Relaxed structures: amorphous Zn54Ge30W10Ga6 oxide

A learned potential made each cell by melting and quenching, and DFT then relaxed it at 0 K.

A cell of the glass, with its volume free (Ga2Ge12O60W4Zn21), relaxed in r2SCAN+rVV10:
99
Lattice="11.0268 0 0 0 11.0268 0 0 0 11.0268" pbc="T T T"
Ge 10.88 1.115 0.241
O 1.21 0.003 0.273
O 3.851 5.296 0.441
O 0.299 2.82 0.544
O 6.691 5.782 0.554
Zn 8.686 4.916 0.799
Ge 2.635 10.32 0.927
Ge 4.312 1.747 1.196
O 9.841 6.385 1.26
O 4.867 7.733 1.304
O 9.621 0.675 1.353
Zn 2.172 4.745 1.389
W 0.238 7.46 1.383
O 8.351 8.839 1.492
Ge 5.041 5.885 1.593
O 5.942 1.855 1.826
O 3.739 0.224 1.89
O 3.111 2.868 1.885
O 8.338 3.379 1.878
O 2.418 8.925 1.953
O 1.582 6.544 2.058
O 5.625 4.531 2.546
O 10.851 8.812 2.548
Ge 6.744 3.216 2.589
Zn 9.378 10.127 2.562
Zn 9.665 2.011 2.792
Ge 3.721 8.129 2.928
O 0.728 1.4 3.082
O 1.29 4.178 3.114
O 4.145 6.382 3.168
Ge 1.981 2.59 3.254
O 5.002 9.13 3.617
O 9.309 0.282 4.075
O 6.949 3.136 4.339
O 7.311 6.22 4.307
Zn 0.819 8.312 4.294
O 9.675 3.105 4.367
O 10.802 6.704 4.448
O 2.678 8.103 4.457
Zn 0.946 5.264 4.611
Zn 9.029 7.056 4.569
Zn 0.326 0.318 4.675
O 2.932 2.582 4.745
Zn 6.31 8.086 4.673
O 8.1 8.725 4.785
Ge 7 4.716 5.162
Zn 4.04 6.231 5.224
Zn 3.875 9.608 5.227
O 2.173 10.878 5.217
O 10.862 9.544 5.401
Ga 8.626 10.314 5.5
Ge 3.061 1.202 5.848
O 4.579 0.355 5.939
O 5.437 4.944 5.925
O 2.37 5.549 6.007
O 4.878 7.877 6.027
W 9.895 3.113 6.114
O 7.087 0.114 6.206
O 10.951 1.599 6.245
O 8.345 4.485 6.327
O 0.106 4.374 6.364
Zn 1.546 6.856 7.083
Ge 10.886 9.427 7.165
Zn 2.04 4.009 7.254
O 9.311 10.233 7.286
O 2.54 1.946 7.373
W 5.926 0.426 7.546
O 8.907 2.415 7.59
Zn 5.246 4.179 7.636
O 5.282 2.164 7.746
O 0.039 7.775 7.662
Zn 4.434 8.111 7.821
Zn 0.794 1.284 8.137
O 5.03 9.996 8.144
O 1.069 10.297 8.114
Zn 8.395 4.031 8.477
O 3.554 4.358 8.538
Zn 8.961 0.626 8.613
O 2.744 7.404 8.574
O 0.84 3.305 8.697
O 6.715 4.905 8.797
O 7.093 0.566 8.889
Zn 3.657 2.468 9.021
Zn 1.66 8.878 9.351
O 5.231 7.267 9.51
O 10.478 1.223 9.583
Zn 2.975 5.791 9.752
O 8.015 7.354 9.833
Ge 6.606 6.234 9.885
O 9.475 4.421 10.052
O 9.194 9.985 10.067
Ge 0.171 3.946 10.163
O 4.099 1.559 10.541
O 3.291 9.575 10.467
O 1.236 5.242 10.689
Ga 4.823 8.644 10.734
O 6.376 9.659 10.684
O 0.57 8.176 10.816
W 8.019 8.952 10.789

A cell of the glass, with its volume free (Ga2Ge12O61W4Zn22), relaxed in r2SCAN+rVV10:
101
Lattice="10.8533 0 0 0 10.8533 0 0 0 10.8533" pbc="T T T"
O 5.804 1.813 0.428
W 8.178 7.988 0.384
Ge 7.494 1.525 0.472
O 5.266 5.816 0.488
O 1.531 7.721 0.513
O 10.39 1.637 0.826
O 10.334 4.49 0.797
O 8.035 6.312 0.895
O 3.093 1.618 1.236
Ga 4.73 0.625 1.358
Zn 8.237 4.421 1.449
O 10.757 9.867 1.354
W 1.243 8.855 1.865
O 8.159 9.012 1.923
O 1.328 5.581 2.137
O 5.515 9.896 2.066
O 2.764 9.75 2.187
O 7.734 1.38 2.289
Zn 5.18 5.239 2.316
O 6.63 4.028 2.495
Ge 10.789 4.542 2.641
Zn 9.754 1.546 2.668
Zn 2.686 2.5 2.922
O 9.319 3.409 2.945
O 3.905 6.764 2.903
O 3.686 4.158 3.047
Ge 6.875 9.483 3.088
O 5.06 1.541 3.169
Ge 2.662 5.573 3.224
Zn 4.139 8.642 3.161
Ge 6.582 2.435 3.265
O 0.777 8.1 3.415
O 6.388 7.796 3.501
O 0.976 3.352 3.579
O 9.809 5.705 3.578
O 10.826 0.35 3.681
O 2.495 1.148 4.433
O 7.432 10.474 4.442
Zn 10.276 7.282 4.504
Zn 8.651 4.284 4.653
Zn 4.397 0.532 4.785
O 4.595 9.53 4.762
O 7.222 2.718 4.865
O 2.063 5.691 4.896
Ge 7.094 7.307 5.041
O 8.603 8.252 4.999
W 1.011 0.286 5.133
O 7.333 5.608 5.244
Zn 0.817 3.568 5.501
O 1.887 9.674 5.703
Ge 8.523 9.985 5.846
O 10.302 10.053 5.942
O 4.59 4.548 6.212
O 4.952 1.526 6.328
O 0.586 1.656 6.301
O 10.008 4.27 6.255
Ge 3.132 5.47 6.293
O 10.718 7.048 6.398
O 6.186 7.745 6.463
Zn 4.49 8.749 6.487
O 8.327 0.841 6.581
Ga 6.763 1.877 6.595
Zn 1.563 8.004 6.686
Zn 6.362 5.013 6.832
O 2.176 4.031 6.947
O 3.262 7.083 6.932
Zn 3.855 2.861 7.091
Ge 10.122 5.678 7.343
O 8.318 9.164 7.506
Zn 9.933 1.693 7.578
O 7.001 3.393 7.604
Zn 10.411 9.42 7.877
O 3.963 9.948 7.912
O 8.555 5.867 8.141
Zn 7.363 7.502 8.084
O 6.367 0.777 8.436
O 5.914 6.07 8.536
O 1.107 8.54 8.507
O 0.424 5.629 8.697
O 9.923 0.185 8.761
Ge 4.721 0.411 8.787
Zn 7.96 10.638 8.81
O 3.577 1.857 8.862
O 10.026 3.158 8.929
Zn 8.184 3.953 8.941
Zn 1.681 4.188 8.865
O 3.364 5.047 9.328
Zn 2.675 9.371 9.392
W 4.593 6.247 9.764
Zn 0.571 7.176 9.802
O 3.866 7.848 9.837
O 6.938 8.242 9.988
O 1.564 0.023 10.08
O 1.456 2.881 10.244
O 9.703 8.094 10.344
Ge 2.57 1.407 10.397
O 4.143 10.799 10.433
Zn 10.451 0.015 10.578
Ge 10.493 3.027 10.649
O 8.153 0.031 10.741
O 8.205 3.092 10.781

A cell of the glass, with its volume free (Ga2Ge12O60W4Zn21), relaxed in r2SCAN+rVV10:
99
Lattice="10.7045 0 0 0 10.7045 0 0 0 10.7045" pbc="T T T"
O 6.59 10.267 0.24
Zn 2.776 1.355 0.335
O 3.577 5.942 0.286
W 5.321 6.331 0.27
Ga 9.655 7.296 0.411
Zn 1.773 5.28 0.496
Ge 0.047 10.288 0.467
O 6.852 1.923 0.571
O 4.11 10.667 0.794
O 9.142 0.276 0.878
O 10.683 5.903 1.091
Ge 5.629 0.8 1.459
O 6.17 7.446 1.485
O 10.38 3.053 1.596
Zn 2.826 9.299 1.555
Zn 6.778 3.54 1.687
Zn 4.024 3.746 1.813
O 8.189 5.062 1.9
O 9.069 8.183 1.896
O 5.485 5.02 1.962
O 0.819 9.767 1.951
Ge 9.864 4.69 2.115
O 2.134 4.204 2.152
Zn 7.253 8.996 2.189
O 2.17 1.541 2.329
O 5.027 2.172 2.424
Zn 9.112 1.298 2.639
O 2.914 7.837 2.688
O 6.242 10.528 2.82
Zn 6.847 6.192 2.95
Ga 10.228 9.015 3.086
O 7.814 2.616 3.227
W 1.32 2.825 3.175
O 10.666 4.558 3.656
O 9.098 10.288 3.74
O 10.619 1.864 3.87
O 7.185 7.913 3.916
Ge 2.448 8.039 4.329
O 0.588 8.236 4.369
Zn 5.897 0.604 4.481
O 6.797 4.98 4.61
O 2.253 3.236 4.727
Ge 7.357 3.25 4.768
Zn 1.26 5.023 4.971
Zn 9.953 0.509 5.185
O 2.363 6.528 5.243
O 3.384 9.198 5.196
O 5.946 2.349 5.328
Ge 7.365 8.225 5.597
O 1.058 0.123 5.688
O 8.787 3.577 5.778
O 8.678 6.761 5.845
Zn 4.085 3.124 5.896
O 6.334 9.972 5.924
O 4.488 5.01 6.012
Zn 10.588 7.453 5.965
Ge 6.066 5.629 6.126
O 5.923 7.39 6.34
O 8.645 1.081 6.447
O 3.55 1.22 6.426
O 0.092 5.474 6.467
Ge 9.002 5.149 6.617
Zn 4.467 9.008 6.713
O 8.433 9.08 6.738
Zn 3.164 6.049 6.947
W 1.777 0.793 7.162
Ge 7.521 10.671 7.228
O 7.22 5.112 7.321
O 0.577 2.052 7.532
Zn 9.243 2.439 7.707
O 0.17 8.115 7.723
O 2.498 4.49 7.808
O 3.06 7.749 7.828
O 6.47 1.197 8.036
Ge 4.671 1.256 7.988
O 4.651 3.063 8.033
O 1.581 10.097 8.233
O 9.402 4.443 8.29
O 4.542 10.18 8.264
Zn 0.646 4.899 8.388
Zn 9.109 8.491 8.562
O 2.908 1.533 8.825
W 1.663 8.164 8.914
O 8.243 10.269 8.889
Ge 3.098 3.371 9.085
Zn 7.876 5.248 9.251
O 1.232 6.51 9.505
O 8.917 2.078 9.582
O 8.615 6.982 9.671
O 5.316 7.622 9.714
O 1.365 3.752 9.906
Zn 5.005 9.492 10.006
O 6.252 5.029 10.145
O 10.562 8.807 10.207
Ge 7.881 0.754 10.27
Zn 10.62 2.558 10.386
O 2.522 8.82 10.362
O 0.948 0.884 10.512
O 3.795 3.032 10.69

A cell of the glass, with its volume free (Ga4Ge11O61W4Zn21), relaxed in r2SCAN+rVV10:
101
Lattice="11.015 0 0 0 11.015 0 0 0 11.015" pbc="T T T"
O 4.692 7.037 0.029
O 0.269 4.286 0.105
Zn 2.957 0.316 0.184
O 10.758 10.226 0.306
Zn 6.364 6.256 0.461
O 6.462 1.863 0.584
O 8.359 6.479 0.627
Zn 0.076 1.441 0.775
O 6.716 8.575 1.11
O 4.337 10.118 1.061
O 2.023 5.929 1.161
O 9.227 1.531 1.25
Ge 5.836 3.33 1.338
O 1.911 8.613 1.464
O 1.678 0.364 1.608
W 0.798 4.696 1.833
W 0.507 9.619 1.803
O 6.392 4.917 1.877
W 5.319 9.098 2.121
O 0.876 2.937 2.259
O 10.303 8.426 2.327
O 4.419 2.855 2.381
Zn 8.985 7.004 2.367
O 10.393 5.452 2.548
Zn 2.581 7.087 2.722
O 4.401 7.779 2.932
Zn 8.361 1.382 3.027
O 6.882 2.584 3.066
Zn 1.561 1.353 3.278
O 2.102 5.028 3.393
O 5.998 10.154 3.375
O 0.291 10.679 3.426
O 7.538 7.254 3.584
Zn 6.746 5.531 3.713
Ge 5.353 2.727 3.896
O 9.826 2.456 3.95
O 8.514 10.837 4.124
O 1.813 7.937 4.335
O 8.235 4.582 4.639
O 2.364 2.409 4.679
O 5.378 4.326 4.713
Zn 7.846 8.791 4.661
O 3.492 10.326 4.773
Ge 10.104 10.529 4.771
Ge 2.008 4.118 4.886
O 5.079 1.616 5.196
W 9.639 3.682 5.19
Zn 5.437 10.564 5.247
O 0.307 4.438 5.316
O 9.792 8.87 5.278
Ge 2.953 8.776 5.394
Zn 0.307 7.917 5.707
O 11 0.503 5.839
Zn 3.051 0.931 5.889
O 4.012 7.555 6.144
O 6.613 9.211 6.082
O 2.996 4.808 6.186
Ga 4.824 4.572 6.46
O 9.459 2.629 6.619
O 1.889 9.162 6.744
O 0.768 6.615 6.943
O 9.145 5.361 6.955
O 6.092 5.838 7
Zn 5.815 1.888 7.115
Zn 5.712 7.803 7.082
O 4.828 0.156 7.213
Zn 2.646 6.502 7.181
O 7.455 0.867 7.446
O 2.071 1.157 7.519
Ga 0.418 0.377 7.612
O 7.246 3.385 7.559
Ge 7.574 5.087 7.716
Zn 6.557 10.273 7.811
O 4.621 3.328 7.883
Ga 10.722 5.565 7.943
Ge 8.614 2.012 8.1
O 0.314 3.86 8.264
Zn 3.474 0.313 8.527
O 0.19 9.74 8.509
O 9.978 0.967 8.597
Ga 1.732 8.823 8.611
O 5.837 8.808 8.836
O 2.696 7.255 8.987
O 7.595 5.862 9.278
Ge 4.193 3.194 9.618
O 10.53 6.395 9.56
O 8.666 8.473 9.572
Zn 9.694 10.168 9.618
O 8.44 2.716 9.746
Ge 1.052 3.429 9.744
O 2.706 4.211 9.749
O 2.891 9.89 9.69
Zn 4.238 8.496 9.91
O 4.024 1.518 10.008
Ge 8.933 6.819 10.036
O 7.903 10.934 10.239
O 1.19 1.806 10.295
Zn 7.048 9.186 10.342
Zn 3.107 6.066 10.577
O 5.168 4.059 10.785
Ge 8.038 1.501 10.957

A cell of the glass, with its volume free (Ga2Ge12O61W4Zn22), relaxed in r2SCAN+rVV10:
101
Lattice="11.0664 0 0 0 11.0664 0 0 0 11.0664" pbc="T T T"
O 1.502 8.762 0.248
Ge 3.373 1.143 0.286
O 1.636 0.925 0.471
O 8.175 2.498 0.513
O 10.461 4.438 0.566
O 10.599 7.281 0.794
Zn 3.5 9.117 0.815
Ge 1.171 4.154 0.892
O 4.188 2.578 0.973
O 7.163 10.882 0.995
O 10.411 10.857 1.196
O 1.725 5.756 1.325
O 3.995 10.936 1.404
Zn 8.735 0.777 1.628
Ge 1.254 7.494 1.569
Zn 9.119 3.608 1.761
Zn 9.914 9.072 1.988
Ga 0.531 1.174 2.079
O 1.222 2.971 2.121
Zn 5.818 0.178 2.244
O 2.964 7.916 2.225
O 4.096 4.808 2.562
O 9.859 2.004 2.696
W 4.687 3.137 2.702
O 8.253 4.976 2.723
O 8.568 7.86 2.718
O 6.252 2.075 2.828
O 6.003 6.864 2.865
O 0.376 8.206 2.925
Zn 4.053 6.674 3.128
O 1.387 0.145 3.379
Zn 3.225 0.279 3.428
W 7.651 6.527 3.37
O 3.534 2.241 3.648
O 9.27 10.337 3.561
O 4.935 10.693 3.88
Zn 1.315 9.409 4.047
O 5.725 3.946 4.341
Zn 10.072 2.437 4.545
Zn 6.807 2.28 4.919
O 0.903 2.823 4.881
O 7.423 0.251 5.117
O 4.366 6.466 5.097
O 7.835 6.459 5.194
W 9.248 10.417 5.332
O 2.316 8.447 5.41
O 8.466 3.09 5.528
Ge 4.843 4.879 5.548
Ge 5.703 10.91 5.465
O 10.895 9.545 5.576
O 3.356 3.951 5.82
O 9.88 0.942 6.007
O 5.353 1.437 6.145
O 5.591 9.308 6.08
Zn 4 8.123 6.238
Zn 7.976 4.771 6.257
O 8.395 9.154 6.307
W 1.651 3.473 6.357
O 10.781 6.823 6.535
Ga 0.875 8.243 6.512
O 10.836 3.848 6.782
O 6.048 4.678 6.863
Zn 8.859 7.31 6.863
Zn 9.429 2.465 7.2
O 3.503 10.771 7.347
O 1.91 2.131 7.478
O 1.633 5.058 7.511
Zn 6.515 8.809 7.649
Zn 4.056 1.556 7.705
O 9.005 5.401 7.729
Ge 10.796 5.436 7.693
O 4.891 7.548 7.892
Zn 1.768 10.657 8.02
O 1.238 8.756 8.198
O 7.778 7.647 8.442
O 4.23 3.37 8.485
Ge 5.802 4.121 8.582
O 7.083 2.923 8.795
Zn 4.35 10.168 8.99
O 0.438 0.264 9.119
O 9.834 2.769 9.064
Zn 2.797 4.541 9.153
O 6.287 10.123 9.152
O 0.064 6.062 9.369
Zn 0.629 2.061 9.587
O 5.78 5.488 9.608
Ge 4.72 7.075 9.589
Zn 1.935 7.746 9.612
O 8.488 0.53 9.673
O 3.881 0.879 9.745
Ge 8.35 2.277 9.879
O 3.157 6.249 9.856
O 3.799 8.685 10.045
Ge 7.607 7.43 10.153
O 1.652 3.529 10.355
Ge 7.482 10.349 10.394
O 8.397 5.976 10.732
Zn 0.47 10.357 10.741
Ge 10.132 5.991 10.821
O 5.989 7.66 10.765
O 8.458 8.904 10.757

A cell of the glass, with its volume free (Ga2Ge12O60W4Zn21), relaxed in r2SCAN+rVV10:
99
Lattice="10.9747 0 0 0 10.9747 0 0 0 10.9747" pbc="T T T"
O 2.866 10.111 0
O 6.475 3.937 0.239
O 7.77 7.258 0.457
Ge 7.684 9.097 0.457
O 9.019 3.535 0.683
Ge 10.415 10.61 0.881
Zn 2.577 0.703 1.087
O 9.259 1.008 1.17
O 3.607 2.283 1.18
Ge 10.426 2.462 1.19
O 0.726 9.117 1.157
Zn 4.257 9.344 1.256
O 9.2 9.368 1.357
O 0.658 0.844 1.511
O 6.29 9.456 1.471
Ge 7.498 3.468 1.597
Ge 1.515 4.785 1.565
O 5.36 6.216 1.563
Ga 7.111 6.388 2.05
O 6.839 1.948 2.224
O 0.519 3.542 2.196
O 0.83 6.356 2.162
Zn 4.94 1.572 2.427
O 3.998 10.853 2.52
O 2.951 4.808 2.588
W 1.111 8.086 2.57
O 7.578 4.761 2.765
Zn 8.366 1.016 3.022
O 2.784 8.396 3.062
O 9.372 2.689 3.204
Zn 6.845 9.36 3.333
O 7.488 7.465 3.48
O 10.959 8.546 3.83
O 4.694 2.841 3.947
O 9.845 5.675 3.99
Zn 9.308 7.516 4.141
Zn 3.831 9.885 4.106
O 8.272 10.434 4.052
W 3.782 4.321 4.167
W 9.524 3.997 4.496
O 4.891 5.626 4.578
O 5.495 8.982 4.623
Zn 5.991 7.139 4.969
O 10.926 3.583 5.465
O 2.686 4.035 5.514
O 8.133 3.909 5.597
O 8.977 1.285 5.759
O 8.929 8.606 5.767
Ge 8.553 10.452 5.837
O 3.374 9.974 5.93
O 1.362 7.107 6.307
O 1.654 1.074 6.435
O 7.105 6.499 6.479
Zn 5.435 9.503 6.56
Zn 1.365 3.065 6.735
O 4.269 1.586 6.821
O 4.714 7.577 6.832
Zn 2.777 8.205 6.758
O 7.108 10.385 6.813
O 9.813 6.252 6.936
Ge 8.499 7.409 6.989
Zn 7.403 4.659 7.157
W 2.996 0.326 7.329
O 5.358 4.585 7.403
O 9.754 10.571 7.386
Ge 9.445 1.378 7.457
Ge 0.378 6.768 7.677
Ge 4.843 6.223 7.917
O 10.776 2.388 7.988
Ga 4.479 2.994 7.976
O 2.454 9.527 8.183
O 4.925 10.418 8.284
O 2.717 3.531 8.359
O 0.716 5.173 8.485
O 3.156 6.338 8.494
Zn 6.667 0.255 8.645
O 8.128 1.647 8.59
O 8.31 7.892 8.629
O 8.385 4.636 8.894
O 0.15 7.99 8.946
O 2.526 0.974 8.958
Zn 9.504 9.44 8.981
O 5.56 2.304 9.274
Zn 10.236 3.968 9.252
Ge 2.369 4.971 9.352
O 5.858 6.448 9.401
Zn 0.756 1.319 9.503
Zn 4.022 9.393 9.554
Zn 7.37 3.099 9.656
Zn 7.885 6.32 9.729
Zn 1.396 9.259 9.849
O 7.754 10.047 9.986
O 10.796 10.579 10.093
O 3.927 4.839 10.444
O 0.179 2.778 10.554
O 4.033 7.883 10.846
Zn 4.728 3.026 10.904
O 1.456 5.248 10.88
Ge 4.813 6.322 10.908
